Relaxed crystal structures

CsSrBrCl2 (Cmcm), relaxed in r2SCAN+rVV10:
{"group": "Cmcm", "cell": {"a": 4.319, "b": 13.693, "c": 11.665}, "sites": [["Cs", "4c", 0, 0.2416, 0.25], ["Sr", "4a", 0, 0, 0], ["Br", "4c", 0, 0.9517, 0.25], ["Cl", "8f", 0, 0.3628, 0.5386]]}

CsCaBr3 (Cmcm), relaxed in r2SCAN+rVV10:
{"group": "Cmcm", "cell": {"a": 4.294, "b": 14.495, "c": 11.202}, "sites": [["Cs", "4c", 0, 0.2528, 0.25], ["Ca", "4a", 0, 0, 0], ["Br", "4c", 0, 0.9549, 0.25], ["Br", "8f", 0, 0.3681, 0.5391]]}

CsSrBr2Cl (Cmcm), relaxed in r2SCAN+rVV10:
{"group": "Cmcm", "cell": {"a": 4.494, "b": 15.049, "c": 10.852}, "sites": [["Cs", "4c", 0, 0.263, 0.25], ["Sr", "4a", 0, 0, 0], ["Cl", "4c", 0, 0.9385, 0.25], ["Br", "8f", 0, 0.3676, 0.5534]]}

KRaCl3 (Cmcm), relaxed in r2SCAN+rVV10:
{"group": "Cmcm", "cell": {"a": 4.435, "b": 14.801, "c": 10.006}, "sites": [["Ra", "4c", 0, 0.2504, 0.25], ["K", "4a", 0, 0, 0], ["Cl", "4c", 0, 0.8976, 0.25], ["Cl", "8f", 0, 0.3497, 0.5606]]}
